Relaxed point defects in Zr3Sn7O20 (P2/m)

Each is one defect in a periodic cell, named by the atoms that it adds and removes. Nearby atoms may have rearranged, and its site needn't be the most stable one. Unless it was free, the lattice is the bulk crystal's, which may come from another functional.

O in place of one Sn atom (O121Sn41Zr18, charge -1, atomic moments summing to 0.9 μB), loosely relaxed in r2SCAN:
180
Lattice="-0.0108 0 -9.6037 0 -9.6353 0 -24.0119 0 -0.1109" pbc="T T T"
Zr -19.176 -6.451 -9.67
Zr -23.97 -0.005 -9.663
Zr -19.216 -9.596 -9.636
Sn -14.369 -6.429 -9.644
Sn -14.369 -3.214 -9.642
Sn -14.369 -0.01 -9.641
O -19.996 -8.007 -8.81
O -15.287 -8.035 -8.721
O -10.576 -8.036 -8.738
O -5.818 -8.038 -8.708
O -0.978 -7.998 -8.665
O -20.13 -4.801 -8.704
O -15.294 -4.821 -8.728
O -10.576 -4.825 -8.738
O -5.82 -4.824 -8.708
O -20.1 -1.622 -8.738
O -15.282 -1.615 -8.705
O -10.576 -1.613 -8.738
O -5.812 -1.614 -8.706
O -1.028 -1.642 -8.71
O -0.906 -4.856 -8.618
O -22.543 -3.108 -8.262
O -22.621 -0.138 -8.324
O -3.38 -9.633 -8.168
O -17.64 -6.423 -8.202
O -12.93 -6.429 -8.17
O -8.215 -6.431 -8.197
O -3.37 -6.426 -8.173
O -17.66 -3.215 -8.187
O -12.927 -3.221 -8.171
O -8.215 -3.218 -8.198
O -3.372 -3.237 -8.172
O -17.653 -0.013 -8.179
O -12.926 -0.006 -8.172
O -8.216 -0.008 -8.198
O -22.367 -6.428 -8.096
Sn -16.749 -8.034 -7.261
Sn -12.006 -8.036 -7.251
Sn -7.288 -8.038 -7.268
O -21.596 -7.256 -7.297
Sn -16.755 -4.824 -7.259
Sn -12.004 -4.824 -7.251
Sn -7.288 -4.825 -7.268
Sn -21.6 -4.575 -7.297
Sn -12.006 -1.612 -7.252
Sn -7.286 -1.612 -7.268
Sn -21.596 -1.459 -7.292
Sn -2.429 -8.036 -7.216
Sn -2.427 -4.825 -7.218
Sn -16.744 -1.612 -7.244
Sn -2.439 -1.614 -7.235
O -20.84 -6.426 -6.489
O -15.804 -9.633 -6.321
O -15.813 -6.425 -6.314
O -11.07 -6.43 -6.336
O -6.362 -6.43 -6.341
O -1.549 -6.423 -6.264
O -15.812 -3.233 -6.317
O -11.072 -3.218 -6.334
O -6.365 -3.22 -6.339
O -1.53 -3.214 -6.279
O -20.656 -3.113 -6.327
O -20.583 -0.134 -6.257
O -11.072 -0.006 -6.335
O -6.366 -0.006 -6.34
O -1.538 -0.016 -6.286
O -18.277 -4.857 -5.853
O -23.07 -4.802 -5.888
O -23.212 -8.011 -5.789
O -18.209 -7.997 -5.811
O -13.434 -8.036 -5.771
O -8.715 -8.035 -5.781
O -3.931 -8.035 -5.798
O -13.434 -4.824 -5.772
O -8.715 -4.825 -5.782
O -3.929 -4.823 -5.792
O -23.095 -1.626 -5.849
O -18.164 -1.641 -5.769
O -13.439 -1.614 -5.775
O -8.715 -1.613 -5.782
O -3.941 -1.616 -5.815
Zr -23.978 -9.6 -4.955
Sn -14.369 -6.428 -4.855
Sn -9.64 -6.429 -4.855
Zr -4.865 -6.431 -4.853
Zr -19.156 -3.201 -4.854
Sn -14.375 -3.22 -4.852
Sn -9.64 -3.218 -4.856
Zr -4.864 -3.215 -4.853
Zr -19.226 -0.005 -4.924
Sn -14.378 -0.008 -4.852
Sn -9.641 -0.007 -4.857
Zr -4.862 -0.011 -4.853
Zr -19.045 -6.451 -4.752
Zr -0.006 -6.454 -4.811
Zr -0.03 -3.194 -4.781
O -20.148 -4.86 -3.987
O -20.097 -7.994 -3.911
O -15.279 -8.029 -3.92
O -10.569 -8.036 -3.934
O -5.816 -8.037 -3.91
O -15.282 -4.827 -3.915
O -10.568 -4.825 -3.934
O -5.812 -4.823 -3.907
O -0.989 -4.802 -3.854
O -20.06 -1.642 -3.858
O -15.288 -1.617 -3.927
O -10.57 -1.613 -3.935
O -5.827 -1.613 -3.919
O -1.001 -8.028 -3.829
O -0.974 -1.617 -3.85
O -17.624 -9.631 -3.394
O -22.538 -6.421 -3.418
O -17.611 -6.414 -3.374
O -12.926 -6.43 -3.378
O -8.203 -6.431 -3.39
O -3.393 -6.435 -3.362
O -22.52 -3.233 -3.433
O -17.637 -3.25 -3.393
O -12.929 -3.218 -3.377
O -8.206 -3.22 -3.389
O -3.395 -3.188 -3.366
O -22.5 -0.002 -3.444
O -12.932 -0.007 -3.377
O -8.207 -0.007 -3.388
O -3.407 -0.029 -3.369
Sn -21.594 -8.032 -2.492
Sn -12.007 -8.037 -2.455
Sn -7.275 -8.037 -2.459
Sn -21.594 -4.829 -2.492
Sn -12.005 -4.824 -2.455
Sn -7.275 -4.825 -2.46
Sn -2.475 -4.804 -2.469
Sn -21.595 -1.612 -2.492
Sn -16.754 -1.6 -2.465
Sn -12.007 -1.612 -2.455
Sn -7.276 -1.612 -2.461
Sn -16.702 -8.065 -2.431
Sn -2.464 -8.067 -2.444
Sn -16.69 -4.802 -2.406
Sn -2.411 -1.602 -2.409
O -20.651 -6.419 -1.567
O -1.553 -9.631 -1.467
O -15.775 -6.433 -1.524
O -11.071 -6.43 -1.539
O -6.354 -6.43 -1.53
O -1.563 -6.414 -1.489
O -1.539 -3.253 -1.47
O -20.67 -3.23 -1.548
O -15.775 -3.189 -1.519
O -11.069 -3.218 -1.54
O -6.352 -3.217 -1.531
O -20.689 -0.003 -1.539
O -15.766 -0.026 -1.514
O -11.069 -0.006 -1.541
O -6.349 -0.008 -1.532
O -23.09 -7.995 -1.07
O -23.133 -1.642 -1.129
O -18.172 -8.025 -1.045
O -13.424 -8.036 -0.963
O -8.711 -8.036 -0.981
O -3.931 -8.028 -0.998
O -23.041 -4.86 -0.997
O -18.185 -4.8 -1.022
O -13.428 -4.822 -0.967
O -8.711 -4.824 -0.982
O -3.93 -4.829 -1.004
O -18.201 -1.614 -1.025
O -13.412 -1.613 -0.955
O -8.71 -1.612 -0.982
O -3.92 -1.619 -0.988
Zr -0.126 -6.451 -0.116
Sn -9.64 -6.429 -0.061
Zr -19.142 -3.191 -0.095
Sn -9.64 -3.218 -0.061
Sn -9.641 -0.007 -0.062
Zr -4.855 -6.43 -0.035
Zr -4.847 -3.219 -0.043
Zr -0.018 -3.2 -0.018
Zr -4.841 -0.009 -0.042

O in place of one Sn atom (O121Sn41Zr18, charge -3, atomic moments summing to 0.9 μB), loosely relaxed in r2SCAN:
180
Lattice="-0.0108 0 -9.6037 0 -9.6353 0 -24.0119 0 -0.1109" pbc="T T T"
Zr -23.971 -6.403 -9.701
Zr -23.994 -3.198 -9.679
Zr -19.152 -3.201 -9.677
Zr -19.254 -9.572 -9.557
Sn -14.386 -9.628 -9.641
Zr -19.214 -6.444 -9.618
Sn -14.389 -6.42 -9.639
Sn -14.38 -3.207 -9.643
O -22.115 -9.178 -8.875
O -19.88 -7.975 -8.65
O -15.271 -8.028 -8.693
O -10.566 -8.025 -8.733
O -5.823 -8.018 -8.726
O -0.983 -8.042 -8.68
O -20.079 -4.779 -8.707
O -15.263 -4.808 -8.697
O -10.565 -4.814 -8.732
O -5.822 -4.82 -8.721
O -1.04 -4.768 -8.716
O -20.134 -1.636 -8.687
O -15.268 -1.602 -8.7
O -10.564 -1.602 -8.731
O -5.828 -1.593 -8.719
O -1.064 -1.603 -8.743
O -22.619 -6.22 -8.374
O -12.917 -9.632 -8.175
O -8.21 -9.63 -8.186
O -3.402 -9.62 -8.162
O -17.605 -6.396 -8.188
O -12.917 -6.419 -8.175
O -8.211 -6.419 -8.185
O -3.392 -6.428 -8.167
O -22.511 -3.207 -8.209
O -17.634 -3.203 -8.173
O -12.914 -3.207 -8.176
O -8.207 -3.208 -8.188
O -17.631 -0.014 -8.168
O -3.423 -3.206 -8.149
O -22.837 -0.332 -8.047
Sn -7.262 -8.025 -7.266
Sn -21.594 -4.916 -7.292
Sn -7.262 -4.815 -7.265
Sn -7.267 -1.6 -7.261
Sn -16.764 -8.021 -7.239
Sn -12.011 -8.026 -7.249
Sn -2.416 -8.028 -7.221
Sn -16.74 -4.81 -7.229
Sn -12.01 -4.813 -7.249
Sn -2.431 -4.81 -7.235
Sn -16.737 -1.603 -7.226
Sn -12.01 -1.601 -7.249
Sn -2.438 -1.603 -7.238
Sn -21.492 -1.745 -7.137
O -15.772 -9.626 -6.322
O -11.052 -9.631 -6.343
O -6.354 -9.63 -6.337
O -15.766 -6.424 -6.324
O -11.052 -6.419 -6.343
O -6.355 -6.42 -6.338
O -1.551 -6.411 -6.291
O -20.637 -3.341 -6.262
O -15.752 -3.207 -6.33
O -11.053 -3.207 -6.341
O -6.353 -3.206 -6.339
O -1.556 -3.203 -6.28
O -1.55 -0.016 -6.287
O -20.616 -6.23 -6.196
O -20.61 -0.242 -6.24
O -23.221 -8.053 -5.86
O -23.144 -4.784 -5.885
O -18.186 -8.035 -5.787
O -8.699 -8.026 -5.78
O -3.933 -8.025 -5.801
O -8.697 -4.813 -5.779
O -3.942 -4.813 -5.812
O -23.107 -1.671 -5.836
O -18.153 -1.645 -5.762
O -8.701 -1.602 -5.777
O -3.942 -1.599 -5.805
O -13.406 -8.027 -5.747
O -18.131 -4.807 -5.744
O -13.407 -4.814 -5.748
O -13.408 -1.599 -5.749
Zr -23.956 -9.611 -4.966
Zr -23.94 -6.473 -4.99
Sn -9.633 -9.63 -4.858
Zr -19.238 -6.436 -4.907
Sn -9.63 -6.42 -4.859
Sn -9.632 -3.21 -4.858
Zr -19.226 -0.003 -4.919
Sn -14.383 -9.631 -4.83
Zr -4.84 -9.629 -4.843
Sn -14.38 -6.422 -4.834
Zr -4.838 -6.417 -4.846
Zr -19.127 -3.235 -4.814
Sn -14.373 -3.207 -4.831
Zr -4.84 -3.208 -4.849
Zr -0.038 -3.233 -4.755
O -20.073 -8.049 -3.856
O -15.263 -8.026 -3.894
O -10.559 -8.025 -3.931
O -5.822 -8.023 -3.922
O -0.989 -8.033 -3.859
O -15.255 -4.812 -3.893
O -10.558 -4.815 -3.931
O -5.824 -4.81 -3.925
O -0.992 -4.84 -3.862
O -15.26 -1.606 -3.89
O -10.558 -1.602 -3.931
O -5.818 -1.603 -3.917
O -1.005 -1.605 -3.864
O -20.015 -4.798 -3.783
O -20.038 -1.639 -3.822
O -22.466 -6.398 -3.493
O -22.491 -0.018 -3.459
O -12.909 -9.632 -3.371
O -8.204 -9.631 -3.386
O -3.406 -9.626 -3.36
O -17.618 -6.413 -3.383
O -12.909 -6.42 -3.371
O -8.204 -6.42 -3.384
O -3.414 -6.399 -3.367
O -22.503 -3.199 -3.444
O -17.602 -3.208 -3.36
O -12.903 -3.208 -3.372
O -8.205 -3.208 -3.385
O -3.399 -3.218 -3.366
O -17.616 -0.016 -3.4
Sn -21.607 -8.019 -2.505
Sn -16.783 -8.032 -2.455
Sn -7.259 -8.025 -2.46
Sn -2.43 -7.995 -2.452
Sn -21.587 -4.808 -2.479
Sn -7.259 -4.813 -2.461
Sn -21.574 -1.599 -2.476
Sn -7.263 -1.601 -2.461
Sn -12.004 -8.026 -2.446
Sn -16.746 -4.83 -2.432
Sn -12.001 -4.815 -2.446
Sn -2.406 -4.806 -2.412
Sn -16.758 -1.589 -2.418
Sn -12.001 -1.601 -2.446
Sn -2.444 -1.611 -2.444
O -20.73 -9.609 -1.482
O -15.771 -9.623 -1.516
O -11.046 -9.63 -1.539
O -6.35 -9.631 -1.535
O -1.596 -9.628 -1.485
O -20.749 -6.429 -1.476
O -15.775 -6.431 -1.51
O -11.045 -6.42 -1.539
O -6.344 -6.418 -1.537
O -20.713 -3.201 -1.482
O -15.774 -3.206 -1.509
O -11.047 -3.208 -1.537
O -6.355 -3.206 -1.531
O -1.538 -3.185 -1.476
O -1.61 -6.409 -1.443
O -23.263 -7.982 -1.272
O -23.166 -4.76 -1.154
O -23.112 -1.574 -1.078
O -18.216 -8.038 -1.024
O -8.694 -8.025 -0.975
O -3.945 -8.031 -1.017
O -18.186 -4.792 -0.996
O -13.405 -4.815 -0.951
O -8.694 -4.814 -0.975
O -3.944 -4.795 -1.005
O -18.207 -1.582 -0.979
O -8.697 -1.601 -0.976
O -3.942 -1.602 -1.006
O -13.4 -8.024 -0.944
O -13.403 -1.599 -0.95
Sn -9.627 -9.63 -0.053
Zr -0.091 -9.593 -0.111
Sn -9.626 -6.419 -0.054
Zr -4.815 -6.416 -0.055
Sn -9.626 -3.209 -0.054
Zr -4.834 -9.626 -0.046
Zr -4.842 -3.204 -0.038

Zr in place of one O atom (O119Sn42Zr19, charge +2), loosely relaxed in r2SCAN:
180
Lattice="-0.0108 0 -9.6037 0 -9.6353 0 -24.0119 0 -0.1109" pbc="T T T"
Zr -24.011 -6.395 -9.631
Zr -24.009 -3.237 -9.634
Zr -5.029 0 -9.554
O -19.925 -8.046 -8.854
O -19.924 -1.589 -8.853
O -15.282 -4.818 -8.753
O -15.272 -8.026 -8.746
O -10.555 -8.032 -8.742
O -20.012 -4.819 -8.739
O -10.563 -4.818 -8.75
O -5.815 -4.818 -8.65
O -15.273 -1.609 -8.746
O -10.555 -1.604 -8.742
O -5.826 -7.991 -8.632
O -0.982 -4.815 -8.634
O -5.826 -1.644 -8.632
O -0.714 -8.277 -8.501
O -0.712 -1.358 -8.498
O -22.514 -6.274 -8.288
O -22.51 -3.366 -8.293
O -17.61 -6.422 -8.217
O -12.914 -6.424 -8.21
O -8.218 -6.419 -8.207
O -3.33 -6.436 -8.201
O -17.611 -3.213 -8.216
O -12.914 -3.212 -8.21
O -8.218 -3.217 -8.207
O -3.33 -3.199 -8.201
O -17.595 0 -8.226
O -12.915 0 -8.209
O -8.189 0 -8.227
O -3.354 0 -8.17
Sn -21.405 -8.023 -7.514
Sn -21.403 -1.616 -7.512
Sn -16.687 -8.023 -7.264
Sn -11.998 -8.03 -7.286
Sn -21.524 -4.819 -7.283
Sn -16.699 -4.817 -7.264
Sn -11.997 -4.818 -7.287
Sn -16.687 -1.611 -7.264
Sn -11.998 -1.606 -7.286
Sn -7.348 -8.022 -7.246
Sn -2.515 -8.017 -7.211
Sn -7.335 -4.818 -7.247
Sn -2.454 -4.817 -7.204
Sn -7.348 -1.614 -7.246
Sn -2.516 -1.618 -7.21
Zr -23.669 -0.004 -7.088
O -20.669 -6.461 -6.378
O -11.073 -6.424 -6.357
O -20.668 -3.178 -6.379
O -11.073 -3.211 -6.357
O -20.521 0.001 -6.361
O -11.074 0 -6.355
O -15.782 -6.416 -6.332
O -6.397 -6.424 -6.312
O -1.481 -6.446 -6.325
O -15.783 -3.218 -6.331
O -6.397 -3.211 -6.311
O -1.483 -3.188 -6.322
O -15.792 0 -6.327
O -6.378 0 -6.333
O -1.618 -0.001 -6.147
O -18.234 -4.818 -5.864
O -18.183 -8 -5.845
O -13.418 -8.028 -5.815
O -8.737 -8.033 -5.771
O -3.95 -8.012 -5.771
O -23.075 -4.816 -5.817
O -13.412 -4.817 -5.811
O -8.737 -4.818 -5.772
O -3.931 -4.818 -5.789
O -18.184 -1.636 -5.846
O -13.418 -1.607 -5.815
O -8.737 -1.602 -5.771
O -3.951 -1.624 -5.771
O -23.413 -8.293 -5.578
O -23.408 -1.344 -5.574
Zr -24.009 -6.42 -4.901
Zr -19.127 -6.423 -4.885
Sn -14.32 -6.421 -4.887
Sn -9.676 -6.423 -4.86
Zr -24.012 -3.216 -4.898
Zr -19.127 -3.213 -4.885
Sn -14.32 -3.214 -4.887
Sn -9.676 -3.213 -4.86
Zr -19.099 0 -4.936
Sn -14.32 0 -4.892
Sn -9.679 0 -4.854
Zr -4.927 0 -4.862
Zr -4.932 -6.409 -4.836
Zr -4.932 -3.226 -4.836
Zr -0.421 0.001 -4.08
O -15.239 -8.029 -3.974
O -20.127 -4.818 -3.965
O -15.244 -4.818 -3.973
O -15.239 -1.606 -3.974
O -20.089 -8.048 -3.937
O -10.57 -8.029 -3.93
O -5.794 -8.041 -3.863
O -10.567 -4.818 -3.927
O -5.875 -4.818 -3.925
O -20.09 -1.588 -3.938
O -10.57 -1.606 -3.93
O -5.794 -1.594 -3.862
O -0.969 -4.818 -3.814
O -1.153 -7.796 -3.711
O -1.155 -1.836 -3.712
O -17.614 -6.413 -3.453
O -17.614 -3.222 -3.453
O -22.501 -6.458 -3.443
O -12.908 -6.423 -3.399
O -8.212 -6.431 -3.404
O -22.503 -3.176 -3.439
O -12.908 -3.212 -3.399
O -8.211 -3.206 -3.404
O -17.598 0 -3.433
O -12.91 0 -3.4
O -8.198 0 -3.411
O -3.333 0 -3.403
O -3.49 -6.332 -3.289
O -3.489 -3.304 -3.289
O -22.723 0.001 -3.088
Sn -21.479 -7.998 -2.473
Sn -16.658 -8.024 -2.527
Sn -12.007 -8.03 -2.462
Sn -7.315 -8.03 -2.462
Sn -21.595 -4.817 -2.502
Sn -16.662 -4.817 -2.515
Sn -12.005 -4.818 -2.462
Sn -7.323 -4.818 -2.467
Sn -21.48 -1.636 -2.474
Sn -16.658 -1.611 -2.527
Sn -12.007 -1.605 -2.462
Sn -7.315 -1.606 -2.462
Sn -2.661 -7.939 -2.382
Sn -2.66 -1.696 -2.382
Sn -2.419 -4.818 -2.338
O -1.441 0.001 -1.757
O -15.762 -6.422 -1.568
O -15.762 -3.213 -1.568
O -20.637 -6.381 -1.543
O -11.071 -6.424 -1.546
O -6.359 -6.421 -1.529
O -20.638 -3.253 -1.542
O -11.071 -3.21 -1.546
O -6.359 -3.214 -1.529
O -20.621 0 -1.544
O -15.799 0 -1.528
O -11.071 0 -1.548
O -6.386 0 -1.499
O -1.604 -6.468 -1.336
O -1.601 -3.168 -1.339
O -18.144 -7.984 -1.127
O -23.168 -4.819 -1.104
O -18.135 -4.817 -1.09
O -18.144 -1.652 -1.127
O -22.981 -7.954 -1.008
O -13.431 -8.031 -0.995
O -8.713 -8.028 -0.981
O -13.424 -4.817 -0.991
O -8.71 -4.818 -0.98
O -22.982 -1.676 -1.007
O -13.431 -1.604 -0.995
O -8.713 -1.608 -0.981
O -3.985 -8.086 -0.912
O -3.934 -4.818 -0.921
O -3.984 -1.55 -0.911
Zr -23.976 -9.632 -0.59
Zr -18.929 0 -0.197
Zr -19.042 -6.394 -0.114
Sn -14.347 -6.422 -0.073
Sn -9.654 -6.423 -0.071
Zr -19.043 -3.242 -0.114
Sn -14.347 -3.213 -0.073
Sn -9.654 -3.212 -0.071
Sn -14.349 0 -0.07
Sn -9.651 0 -0.074
Zr -4.918 -6.403 -0.03
Zr -4.919 -3.232 -0.03

Zr in place of one O atom (O119Sn42Zr19, charge +4), loosely relaxed in r2SCAN:
180
Lattice="-0.0108 0 -9.6037 0 -9.6353 0 -24.0119 0 -0.1109" pbc="T T T"
Zr -23.977 -6.415 -9.712
Zr -19.165 -6.445 -9.661
Zr -19.169 -3.192 -9.661
Zr -21.072 -9.628 -9.62
Zr -17.257 -0.004 -9.637
Zr -0.275 -0.001 -9.539
O -15.489 -8.201 -8.899
O -15.484 -1.44 -8.904
O -20.128 -4.819 -8.774
O -15.361 -4.819 -8.785
O -10.6 -4.819 -8.763
O -20.228 -8.061 -8.711
O -10.569 -8.028 -8.742
O -5.783 -8.035 -8.675
O -5.8 -4.818 -8.689
O -0.888 -4.817 -8.677
O -20.226 -1.566 -8.718
O -10.57 -1.61 -8.742
O -5.783 -1.602 -8.676
O -0.95 -7.973 -8.648
O -0.949 -1.665 -8.648
O -22.537 -6.452 -8.159
O -13.008 -6.462 -8.158
O -8.193 -6.423 -8.19
O -3.351 -6.418 -8.179
O -22.534 -3.183 -8.163
O -13.006 -3.177 -8.159
O -8.193 -3.215 -8.19
O -3.351 -3.219 -8.179
O -8.189 -0.002 -8.19
O -3.294 -0.001 -8.225
O -17.707 -6.461 -8.135
O -17.711 -3.179 -8.138
O -22.556 0 -8.14
O -12.915 -0.001 -8.106
Sn -7.275 -8.028 -7.252
Sn -21.626 -4.818 -7.301
Sn -16.74 -4.816 -7.276
Sn -12.014 -4.819 -7.295
Sn -7.275 -1.61 -7.253
Sn -11.937 -8.016 -7.232
Sn -2.492 -8.017 -7.221
Sn -7.274 -4.819 -7.25
Sn -2.45 -4.818 -7.249
Sn -11.937 -1.623 -7.232
Sn -2.492 -1.619 -7.22
Sn -16.709 -8.051 -7.099
Sn -21.624 -7.968 -7.086
Sn -21.625 -1.666 -7.089
Sn -16.717 -1.579 -7.105
O -20.623 -6.365 -6.353
O -20.622 -3.268 -6.356
O -15.776 -6.423 -6.34
O -11.07 -6.394 -6.349
O -6.343 -6.425 -6.322
O -1.503 -6.423 -6.304
O -15.778 -3.207 -6.343
O -11.07 -3.243 -6.349
O -6.343 -3.212 -6.322
O -1.504 -3.213 -6.303
O -20.663 0 -6.328
O -11.06 -0.001 -6.315
O -6.359 -0.001 -6.312
O -1.49 0 -6.343
O -15.704 -9.634 -6.236
O -13.384 -8.009 -5.769
O -8.718 -8.021 -5.795
O -3.908 -8.041 -5.767
O -23.073 -4.817 -5.82
O -18.184 -4.818 -5.808
O -13.431 -4.818 -5.802
O -8.702 -4.819 -5.779
O -3.894 -4.819 -5.782
O -13.383 -1.627 -5.769
O -8.718 -1.617 -5.795
O -3.908 -1.596 -5.767
O -18.218 -8.07 -5.72
O -23.08 -8.033 -5.728
O -23.081 -1.603 -5.73
O -18.217 -1.568 -5.713
Zr -19.148 -6.398 -4.884
Sn -14.304 -6.408 -4.86
Sn -9.625 -6.415 -4.862
Zr -19.148 -3.239 -4.883
Sn -14.306 -3.228 -4.862
Sn -9.625 -3.223 -4.862
Sn -9.596 -0.001 -4.866
Zr -4.867 -6.415 -4.838
Zr -0.098 -6.396 -4.796
Zr -4.866 -3.222 -4.838
Zr -0.096 -3.239 -4.796
Zr -19.217 -0.001 -4.775
Sn -14.222 -0.001 -4.849
Zr -4.897 -0.001 -4.82
Zr -0.165 0 -4.768
O -20.212 -7.972 -4.037
O -15.254 -8.03 -3.975
O -10.552 -8.034 -3.955
O -15.304 -4.819 -3.954
O -20.213 -1.664 -4.036
O -15.253 -1.607 -3.976
O -10.551 -1.604 -3.955
O -5.787 -8.02 -3.879
O -20.109 -4.819 -3.92
O -10.566 -4.819 -3.936
O -5.798 -4.818 -3.895
O -5.787 -1.617 -3.879
O -1.006 -8.009 -3.843
O -1.002 -4.818 -3.846
O -1.006 -1.626 -3.843
O -22.616 -6.363 -3.353
O -17.692 -6.397 -3.37
O -12.921 -6.423 -3.355
O -8.198 -6.427 -3.388
O -22.617 -3.273 -3.352
O -17.692 -3.243 -3.371
O -12.921 -3.215 -3.356
O -8.198 -3.212 -3.388
O -22.634 -0.001 -3.422
O -8.181 -0.002 -3.395
O -3.355 -0.001 -3.355
O -3.362 -6.4 -3.332
O -3.363 -3.236 -3.331
O -17.658 -0.002 -3.349
O -12.916 -0.001 -3.312
Sn -21.679 -7.99 -2.642
Sn -16.691 -7.973 -2.596
Sn -16.69 -1.667 -2.599
Sn -21.679 -1.647 -2.64
Sn -11.928 -8.016 -2.464
Sn -7.277 -8.027 -2.456
Sn -21.538 -4.82 -2.454
Sn -7.281 -4.819 -2.461
Sn -11.928 -1.623 -2.465
Sn -7.277 -1.611 -2.456
Sn -2.492 -8.012 -2.418
Sn -16.707 -4.819 -2.438
Sn -11.973 -4.819 -2.438
Sn -2.435 -4.818 -2.37
Sn -2.492 -1.625 -2.418
O -20.549 -0.002 -1.898
O -20.608 -6.492 -1.586
O -15.791 -6.435 -1.555
O -15.787 -3.204 -1.56
O -20.608 -3.147 -1.587
O -1.418 -6.451 -1.479
O -11.059 -6.42 -1.52
O -6.349 -6.422 -1.52
O -11.058 -3.218 -1.521
O -6.349 -3.215 -1.52
O -1.417 -3.184 -1.48
O -15.793 -0.002 -1.52
O -11.098 -0.001 -1.486
O -6.347 -0.001 -1.523
O -1.485 0 -1.506
O -13.413 -7.995 -0.994
O -8.713 -8.033 -0.987
O -3.896 -8.029 -0.958
O -22.938 -4.819 -0.956
O -18.209 -4.819 -0.973
O -13.445 -4.819 -0.969
O -8.703 -4.819 -0.976
O -13.411 -1.643 -0.995
O -8.713 -1.605 -0.987
O -3.896 -1.608 -0.958
O -22.797 -8.217 -0.856
O -18.036 -8.067 -0.935
O -3.873 -4.818 -0.936
O -18.032 -1.577 -0.939
O -22.799 -1.422 -0.857
Sn -14.371 -6.425 -0.071
Sn -9.611 -6.422 -0.052
Zr -23.965 -3.22 -0.111
Sn -14.371 -3.213 -0.072
Sn -9.611 -3.216 -0.052
Sn -14.102 -0.002 -0.084
Zr -4.884 -6.421 -0.035
Zr -4.884 -3.215 -0.036
Sn -9.608 -0.002 -0.047
Zr -4.884 -0.001 -0.042
